Relaxed structures from a DFT study of gaseous SeCl2; name: selenium dichloride

They can include metastable forms and fragments. An ion may have rearranged or come apart. Learned potentials proposed many of the starting structures.

The neutral form of SeCl2 (2 Cl and 1 Se atoms, singlet), relaxed in ωB97X-D3(BJ):
3
pbc="F F F"
Se -0.698 0.512 -0.287
Cl -0.699 -1.461 0.541
Cl 1.397 0.949 -0.254

The cation of SeCl2 (2 Cl and 1 Se atoms, charge +1, doublet), relaxed in ωB97X-D3(BJ):
3
pbc="F F F"
Se -0.651 0.467 -0.293
Cl -0.701 -1.415 0.545
Cl 1.352 0.948 -0.251

The anion of SeCl2 (2 Cl and 1 Se atoms, charge -1, doublet), relaxed in ωB97X-D3(BJ):
3
pbc="F F F"
Se -0.201 0.207 -0.104
Cl -1.666 -1.584 0.517
Cl 1.867 1.377 -0.414
